Relaxed structures from a DFT study of these cases:
- the sublimation Zn2(C9H18NS2)4(s) → Zn2(C9H18NS2)4(g) (C9H18NS2 has SMILES CCCCN(CCCC)C(=S)[S-]); molecular crystal, 4 formula units per primitive cell, an ordered model of a disordered crystal
- the sublimation 1/2 Zn2(C9H18NS2)4(s) → ZnC18H36N2S4(g) (C9H18NS2 has SMILES CCCCN(CCCC)C(=S)[S-]); molecular crystal, 4 formula units per primitive cell, an ordered model of a disordered crystal
- solid Zn2(C9H18NS2)4 (C9H18NS2 has SMILES CCCCN(CCCC)C(=S)[S-]); molecular crystal, 4 formula units per primitive cell, an ordered model of a disordered crystal
- gaseous Zn2(C9H18NS2)4 (C9H18NS2 has SMILES CCCCN(CCCC)C(=S)[S-]); 4 formula units per primitive cell, an ordered model of a disordered crystal
- gaseous ZnC18H36N2S4, the monomer of Zn2(C9H18NS2)4 (C9H18NS2 has SMILES CCCCN(CCCC)C(=S)[S-]); 4 formula units per primitive cell, an ordered model of a disordered crystal

They can include metastable forms, forms that only their symmetry keeps from distorting, and reference structures, such as a clean host or a free molecule. Many lattices were held, and may come from another functional.

The crystal (Zn2(C9H18NS2)4), relaxed in rev-vdW-DF2 with the lattice free:
{"group": "P2_1/c", "cell": {"a": 15.765, "b": 16.28, "c": 18.186, "beta": 93.59}, "sites": [["C", "4e", 0.001, 0.2463, 0.2911], ["C", "4e", 0.0551, 0.0127, 0.144], ["C", "4e", 0.0578, 0.1782, 0.785], ["C", "4e", 0.062, 0.1316, 0.059], ["C", "4e", 0.0695, 0.1911, 0.5022], ["C", "4e", 0.0731, 0.0119, 0.2827], ["C", "4e", 0.0935, 0.7318, 0.7135], ["C", "4e", 0.1059, 0.0461, 0.2116], ["C", "4e", 0.1059, 0.2198, 0.5777], ["C", "4e", 0.1217, 0.0469, 0.3507], ["C", "4e", 0.1244, 0.5957, 0.1048], ["C", "4e", 0.1276, 0.0004, 0.0279], ["C", "4e", 0.1361, 0.1908, 0.0773], ["C", "4e", 0.1523, 0.1993, 0.7885], ["C", "4e", 0.1563, 0.6235, 0.9701], ["C", "4e", 0.1644, 0.5641, 0.0354], ["C", "4e", 0.1718, 0.6533, 0.2724], ["C", "4e", 0.1751, 0.6682, 0.1387], ["C", "4e", 0.2997, 0.1424, 0.4615], ["C", "4e", 0.3388, 0.1487, 0.2528], ["C", "4e", 0.3466, 0.6794, 0.7285], ["C", "4e", 0.3505, 0.2094, 0.9612], ["C", "4e", 0.3514, 0.0994, 0.6689], ["C", "4e", 0.3527, 0.7135, 0.8603], ["C", "4e", 0.3761, 0.2001, 0.4663], ["C", "4e", 0.3788, 0.014, 0.9874], ["C", "4e", 0.3824, 0.0888, 0.8078], ["C", "4e", 0.3934, 0.6567, 0.985], ["C", "4e", 0.4078, 0.6494, 0.9026], ["C", "4e", 0.4099, 0.0643, 0.7315], ["C", "4e", 0.4215, 0.6952, 0.2698], ["C", "4e", 0.4261, 0.5837, 0.0312], ["C", "4e", 0.4295, 0.1544, 0.9668], ["C", "4e", 0.4346, 0.1341, 0.2533], ["C", "4e", 0.4394, 0.0489, 0.8688], ["C", "4e", 0.4824, 0.2087, 0.2258], ["H", "4e", 0.0045, 0.026, 0.2841], ["H", "4e", 0.0082, 0.1466, 0.0925], ["H", "4e", 0.0105, 0.2242, 0.4851], ["H", "4e", 0.0126, 0.2025, 0.2464], ["H", "4e", 0.0127, 0.5292, 0.354], ["H", "4e", 0.0175, 0.2143, 0.3436], ["H", "4e", 0.0394, 0.1366, 0.0006], ["H", "4e", 0.0403, 0.1456, 0.7328], ["H", "4e", 0.0459, 0.1346, 0.8298], ["H", "4e", 0.0544, 0.125, 0.5025], ["H", "4e", 0.0575, 0.2126, 0.6187], ["H", "4e", 0.0578, 0.6141, 0.0917], ["H", "4e", 0.0601, 0.5545, 0.6422], ["H", "4e", 0.0786, 0.5558, 0.7828], ["H", "4e", 0.0894, 0.6314, 0.9499], ["H", "4e", 0.0939, 0.0268, 0.4018], ["H", "4e", 0.1016, 0.1138, 0.213], ["H", "4e", 0.1089, 0.6915, 0.6675], ["H", "4e", 0.1109, 0.6987, 0.7651], ["H", "4e", 0.1154, 0.2015, 0.4599], ["H", "4e", 0.1209, 0.1145, 0.3497], ["H", "4e", 0.124, 0.546, 0.146], ["H", "4e", 0.1348, 0.5047, 0.0193], ["H", "4e", 0.1599, 0.1801, 0.5965], ["H", "4e", 0.1669, 0.1748, 0.1315], ["H", "4e", 0.1674, 0.2425, 0.7445], ["H", "4e", 0.1705, 0.7222, 0.1023], ["H", "4e", 0.1725, 0.2279, 0.8418], ["H", "4e", 0.1738, 0.0308, 0.208], ["H", "4e", 0.1813, 0.6851, 0.9846], ["H", "4e", 0.1846, 0.1829, 0.0367], ["H", "4e", 0.1886, 0.0269, 0.3534], ["H", "4e", 0.1912, 0.1437, 0.7824], ["H", "4e", 0.1913, 0.6013, 0.9235], ["H", "4e", 0.2322, 0.5502, 0.0496], ["H", "4e", 0.2429, 0.6511, 0.1456], ["H", "4e", 0.2591, 0.1542, 0.411], ["H", "4e", 0.2604, 0.1503, 0.509], ["H", "4e", 0.2852, 0.6954, 0.86], ["H", "4e", 0.2862, 0.0753, 0.6716], ["H", "4e", 0.3057, 0.0944, 0.2732], ["H", "4e", 0.3086, 0.1935, 0.0054], ["H", "4e", 0.3121, 0.1619, 0.1965], ["H", "4e", 0.3137, 0.1979, 0.9086], ["H", "4e", 0.3158, 0.0703, 0.8139], ["H", "4e", 0.3193, 0.0774, 0.46], ["H", "4e", 0.3241, 0.2015, 0.2879], ["H", "4e", 0.3248, 0.6645, 0.992], ["H", "4e", 0.3481, 0.1671, 0.6716], ["H", "4e", 0.3591, 0.7272, 0.3892], ["H", "4e", 0.3738, 0.0825, 0.6147], ["H", "4e", 0.3845, 0.1564, 0.8131], ["H", "4e", 0.391, 0.5872, 0.8821], ["H", "4e", 0.393, 0.5268, 0.0133], ["H", "4e", 0.4003, 0.6725, 0.2146], ["H", "4e", 0.4035, 0.6489, 0.3101], ["H", "4e", 0.4105, 0.5034, 0.2273], ["H", "4e", 0.4145, 0.1894, 0.5184], ["H", "4e", 0.4154, 0.593, 0.09], ["H", "4e", 0.4182, 0.1861, 0.4215], ["H", "4e", 0.4234, 0.714, 0.0064], ["H", "4e", 0.4384, 0.5182, 0.3629], ["H", "4e", 0.4472, 0.0799, 0.219], ["H", "4e", 0.4581, 0.1538, 0.0238], ["H", "4e", 0.4595, 0.223, 0.1684], ["H", "4e", 0.4598, 0.1189, 0.3099], ["H", "4e", 0.4685, 0.2371, 0.7596], ["H", "4e", 0.4756, 0.659, 0.893], ["H", "4e", 0.4761, 0.0847, 0.7257], ["H", "4e", 0.4777, 0.1784, 0.9311], ["H", "4e", 0.4945, 0.5703, 0.6343], ["H", "4e", 0.4946, 0.5736, 0.0264], ["N", "4e", 0.0837, 0.045, 0.0743], ["N", "4e", 0.1483, 0.6953, 0.2109], ["N", "4e", 0.3729, 0.7297, 0.7838], ["N", "4e", 0.4138, 0.0687, 0.9434], ["S", "4e", 0.1433, 0.6868, 0.3581], ["S", "4e", 0.1546, 0.0428, 0.9458], ["S", "4e", 0.1559, 0.6015, 0.5484], ["S", "4e", 0.2318, 0.5651, 0.2696], ["S", "4e", 0.2887, 0.5917, 0.7435], ["S", "4e", 0.3532, 0.0428, 0.0745], ["S", "4e", 0.3614, 0.5876, 0.4591], ["S", "4e", 0.3691, 0.7011, 0.6382], ["Zn", "4e", 0.2227, 0.573, 0.4032], ["Zn", "4e", 0.2918, 0.5806, 0.609]]}

A free molecule (36 C, 72 H, 4 N, 8 S and 2 Zn atoms), relaxed in rev-vdW-DF2:
122
pbc="F F F"
H -8.903 -4.15 -2.061
H -8.771 -4.453 -0.313
H -7.321 -4.528 -1.34
H -7.043 -2.168 7.21
H -5.83 -2.932 6.157
H -7.562 -3.151 5.821
H 0.737 7.792 -6.046
H 2.434 7.29 -5.871
H 1.316 7.136 -4.497
H 7.258 1.078 -7.508
H 6.302 2.57 -7.658
H 5.509 0.982 -7.778
H -3.867 1.959 6.586
H -2.205 1.453 6.97
H -3.174 0.518 5.802
H 5.592 0.716 4.129
H 4.644 1.764 3.057
H 4.613 0.006 2.822
H 5.723 -2.754 -4.506
H 6.035 -3.137 -2.796
H 5.435 -1.522 -3.254
H 4.66 -3.826 4.443
H 3.923 -2.263 4.027
H 5.246 -2.911 3.034
H -6.51 -0.298 -0.407
H -7.835 -0.258 0.782
H -7.462 0.151 2.851
H -5.812 0.512 3.423
H 0.477 2.986 -5.7
H 1.732 3.041 -6.963
H 3.596 0.511 -5.616
H 3.418 1.727 -6.908
H -0.392 3.691 3.545
H -1.484 2.758 2.483
H 1.659 2.8 4.086
H 2.557 2.408 2.597
H 1.813 -4.375 -1.981
H 1.326 -2.748 -2.532
H 2.362 -4.687 0.219
H 1.032 -4.139 1.272
H -7.533 -2.056 -1.821
H -8.976 -1.976 -0.802
H -6.046 -0.462 5.657
H -7.769 -0.677 5.319
H -0.016 5.409 -5.773
H 1.091 5.56 -7.144
H 6.934 2.043 -5.247
H 6.041 0.524 -5.354
H -2.24 3.429 5.364
H -3.182 2.459 4.217
H 3.484 1.481 5.295
H 3.539 -0.269 5.111
H 3.839 -4.144 -3.598
H 3.266 -2.519 -4.019
H 3.752 -4.842 2.341
H 2.438 -4.171 3.314
H -6.147 -2.745 0.142
H -7.585 -2.705 1.184
H -5.451 -1.982 3.768
H -7.174 -2.247 3.421
H 1.853 4.602 -4.318
H 2.989 4.766 -5.674
H 4.743 2.31 -4.203
H 4.82 3.331 -5.655
H -1.296 0.797 4.071
H -0.345 1.799 5.186
H 1.295 0.386 4.546
H 2.078 -0.052 3.019
H 4.014 -3.462 -1.195
H 3.486 -1.819 -1.607
H 3.753 -2.735 0.931
H 2.403 -2.109 1.893
S -3.996 -0.717 -0.256
S -3.468 -0.168 2.607
S 0.435 2.207 -3.269
S 2.775 0.391 -3.181
S -1.02 1.821 0.292
S -0.331 -1.938 1.297
S 1.881 1.132 0.466
S -0.406 -1.307 -1.621
C -4.6 -0.454 1.343
C 1.881 1.607 -4.006
C 0.447 1.708 1.224
C 0.316 -2.156 -0.282
N -5.928 -0.471 1.589
N 2.292 2.084 -5.201
N 0.492 2.109 2.508
N 1.335 -3.017 -0.468
C -8.268 -3.99 -1.177
C -6.808 -2.425 6.166
C 1.398 7.039 -5.591
C 6.295 1.545 -7.251
C -2.945 1.536 6.157
C 4.638 0.799 3.587
C 5.358 -2.598 -3.479
C 4.345 -3.187 3.605
C -6.889 -0.759 0.519
C -6.442 -0.256 2.946
C 1.551 3.152 -5.881
C 3.527 1.592 -5.821
C -0.668 2.672 3.213
C 1.752 2.067 3.267
C 1.922 -3.291 -1.787
C 1.879 -3.796 0.654
C -8.013 -2.503 -0.932
C -6.788 -1.186 5.273
C 1.033 5.626 -6.042
C 6.072 1.56 -5.737
C -2.418 2.397 5.011
C 3.449 0.672 4.542
C 3.915 -3.076 -3.322
C 3.324 -3.894 2.715
C -7.125 -2.254 0.287
C -6.449 -1.514 3.819
C 1.935 4.561 -5.418
C 4.795 2.284 -5.303
C -1.129 1.836 4.407
C 2.086 0.685 3.84
C 3.39 -2.881 -1.898
C 2.877 -3.036 1.531
Zn -1.9 -0.328 0.707
Zn 0.906 0.65 -1.588

A free molecule (36 C, 72 H, 4 N, 8 S and 2 Zn atoms), relaxed in rev-vdW-DF2:
122
pbc="F F F"
H 4.234 -5.005 -2.5
H 2.82 -3.942 -2.279
H 2.601 -5.706 -2.413
H -2.84 -5.795 -0.709
H -2.738 -7.289 0.253
H -1.385 -6.811 -0.797
H 4.224 6.119 -5.365
H 5.411 5.165 -4.446
H 3.857 5.604 -3.702
H 5.975 -4.519 -5.334
H 4.965 -3.553 -6.434
H 4.221 -4.4 -5.06
H -4.827 -4.179 4.89
H -5.403 -2.499 5
H -3.658 -2.851 5.071
H -5.784 4.947 0.784
H -5.012 3.692 -0.209
H -4.088 4.487 1.075
H 1.356 6.168 -3.277
H -0.308 6.008 -2.667
H 0.608 4.555 -3.138
H -3.836 5.015 5.604
H -2.728 3.621 5.614
H -3.54 4.106 4.111
H 2.419 -6.067 2.039
H 3.005 -4.388 2.073
H -0.615 -5.27 3.679
H 0.759 -6.401 3.583
H 2.172 1.734 -5.02
H 3.77 1.181 -5.572
H 5.233 0.159 -4.039
H 4.556 -0.703 -2.631
H -5.009 -1.752 0.618
H -3.287 -2.178 0.781
H -5.705 0.386 0.721
H -4.669 1.485 -0.232
H 0.884 5.407 1.564
H 1.858 4.002 1.048
H -1.934 3.497 2.667
H -1.428 5.057 1.975
H 3.871 -5.994 -0.224
H 4.041 -4.234 -0.109
H -2.329 -5.226 1.686
H -0.989 -4.769 0.64
H 2.646 4.169 -5.403
H 4.196 3.716 -6.124
H 6.232 -2.067 -4.831
H 5.507 -2.913 -3.459
H -5.447 -3.353 2.603
H -3.703 -3.662 2.699
H -6.561 2.699 1.574
H -5.613 3.507 2.82
H 1.347 6.407 -0.777
H 2.223 4.943 -1.25
H -2.235 6.267 4.091
H -1.511 5.861 5.648
H 1.353 -5.722 -0.152
H 1.57 -3.963 -0.033
H -1.168 -7.314 2.368
H 0.146 -6.993 1.236
H 3.31 3.123 -3.234
H 4.889 2.678 -3.914
H 3.922 -1.344 -5.578
H 3.226 -2.166 -4.168
H -3.289 -1.214 3.111
H -5.032 -0.91 2.981
H -4.807 1.263 2.833
H -3.553 2.171 1.979
H -0.715 4.986 -0.335
H 0.217 3.545 -0.792
H -0.378 3.86 4.607
H 0.134 5.411 3.914
S 1.715 -2.118 2.015
S -0.798 -2.82 3.409
S 2.262 -0.772 -1.514
S 0.867 1.48 -2.847
S -1.215 -1.08 0.121
S -0.745 1.304 3.118
S -2.066 1.695 -0.438
S 1.481 1.471 1.105
C 0.658 -3.339 2.635
C 2.221 0.396 -2.77
C -2.47 0.162 0.16
C 0.225 2.232 2.019
N 0.969 -4.641 2.485
N 3.208 0.496 -3.684
N -3.691 -0.136 0.642
N 0.009 3.553 1.919
C 3.254 -4.917 -2.005
C -2.161 -6.425 -0.116
C 4.335 5.294 -4.645
C 5.112 -3.838 -5.38
C -4.607 -3.143 4.592
C -5.084 4.098 0.811
C 0.691 5.544 -2.659
C -3.062 4.491 5.025
C 2.177 -5.034 1.741
C 0.117 -5.721 2.995
C 3.209 1.555 -4.699
C 4.36 -0.409 -3.674
C -4.062 -1.475 1.117
C -4.731 0.903 0.7
C 0.842 4.421 1.071
C -1.103 4.215 2.61
C 3.383 -5.037 -0.487
C -1.538 -5.641 1.037
C 3.714 4.001 -5.171
C 5.323 -2.603 -4.504
C -4.509 -3.007 3.074
C -5.539 3.042 1.822
C 1.219 5.406 -1.231
C -1.886 5.419 4.71
C 2.031 -4.933 0.217
C -0.598 -6.498 1.886
C 3.828 2.852 -4.171
C 4.129 -1.65 -4.536
C -4.219 -1.572 2.634
C -4.6 1.833 1.913
C 0.303 4.553 -0.354
C -0.721 4.718 4.003
Zn -0.149 -0.757 2.324
Zn 0.27 0.582 -0.765

A free molecule (18 C, 36 H, 2 N, 4 S and 1 Zn atoms), relaxed in rev-vdW-DF2:
61
pbc="F F F"
H -2.447 -8.19 1.348
H -1.59 -7.446 2.717
H -1.07 -7.104 1.052
H -0.025 -1.434 7.689
H 0.885 -1.621 6.171
H 0.022 -3.01 6.868
H -1.21 7.47 -4.198
H 0.449 7.221 -3.606
H -0.934 6.709 -2.614
H 6.932 2.794 -2.305
H 5.646 2.907 -1.081
H 5.787 4.155 -2.339
H -4.009 -3.733 2.785
H -3.647 -3.527 1.054
H -3.46 -2.241 4.227
H -2.665 -0.729 3.72
H -0.629 2.684 -4.387
H 0.883 3.117 -5.222
H 2.723 2.096 -4.801
H 2.776 0.751 -3.634
H -3.786 -6.271 2.263
H -3.266 -5.933 0.607
H -2.183 -1.831 6.465
H -1.321 -0.452 5.772
H -1.546 4.984 -4.358
H -0.172 5.491 -5.348
H 5.074 1.191 -2.847
H 5.214 2.429 -4.102
H -1.838 -4.906 3.128
H -1.362 -4.552 1.455
H -1.247 -3.305 4.631
H -0.419 -1.894 3.942
H -0.005 4.283 -2.52
H 1.393 4.818 -3.475
H 3.189 2.439 -1.783
H 3.327 3.715 -3.01
S -1.92 -2.164 -0.253
S -1.186 -0.083 1.727
S -1.17 1.555 -2.155
S 1.36 0.118 -1.59
C -1.954 -1.592 1.378
C 0.504 1.306 -2.508
N -2.565 -2.299 2.348
N 1.122 2.014 -3.473
Zn -0.754 -0.149 -0.588
C -1.951 -7.27 1.691
C -0.032 -1.922 6.703
C -0.558 6.776 -3.647
C 5.88 3.075 -2.144
C -3.195 -3.593 2.056
C -2.563 -1.826 3.739
C 0.401 3.042 -4.234
C 2.553 1.824 -3.747
C -2.896 -6.071 1.639
C -1.276 -1.548 5.9
C -0.523 5.397 -4.304
C 4.942 2.27 -3.042
C -2.227 -4.778 2.103
C -1.304 -2.208 4.522
C 0.37 4.412 -3.55
C 3.473 2.635 -2.831

A free molecule (18 C, 36 H, 2 N, 4 S and 1 Zn atoms), relaxed in rev-vdW-DF2:
61
pbc="F F F"
H -6.231 3.953 -4.439
H -4.51 3.519 -4.551
H -4.986 5.098 -3.889
H -2.967 5.965 5.456
H -2.663 4.217 5.345
H -4.259 4.871 4.912
H 4.749 -4.281 -5.769
H 3.063 -3.839 -5.415
H 3.722 -5.378 -4.817
H 5.523 -4.591 3.795
H 4.449 -5.637 4.752
H 4.111 -3.896 4.622
H -4.347 1.85 -0.461
H -4.781 3.435 0.222
H -3.044 5.003 0.643
H -1.438 4.388 1.1
H 4.678 -3.458 -0.93
H 4.054 -1.915 -1.56
H 3.147 -4.98 0.065
H 1.731 -4.323 0.92
H -5.614 2.365 -2.592
H -6.093 3.933 -1.931
H -3.213 6.102 2.96
H -1.63 5.446 3.393
H 5.329 -4.102 -3.331
H 4.668 -2.574 -3.926
H 2.576 -5.237 3.125
H 3.977 -5.933 2.302
H -3.194 2.99 -2.374
H -3.658 4.575 -1.724
H -4.067 3.755 2.578
H -2.467 3.113 3
H 3.06 -4.708 -2.401
H 2.415 -3.162 -2.991
H 3.246 -2.941 2.365
H 4.666 -3.623 1.547
S -2.141 0.594 -0.777
S -0.338 2.079 1.052
S 1.837 -0.662 -1.315
S 0.642 -2.012 1.041
C -1.842 1.986 0.204
C 1.842 -1.986 -0.204
N -2.754 2.969 0.304
N 2.754 -2.969 -0.304
Zn 0 0 0
C -5.26 4.031 -3.929
C -3.175 5.064 4.861
C 3.964 -4.318 -5
C 4.472 -4.777 4.067
C -4.039 2.904 -0.398
C -2.515 4.162 1.123
C 3.786 -2.96 -1.346
C 2.768 -4.106 0.622
C -5.312 3.425 -2.527
C -2.712 5.227 3.415
C 4.407 -3.626 -3.712
C 3.618 -5.027 2.825
C -3.973 3.518 -1.798
C -2.986 3.985 2.567
C 3.33 -3.66 -2.627
C 3.629 -3.843 1.858
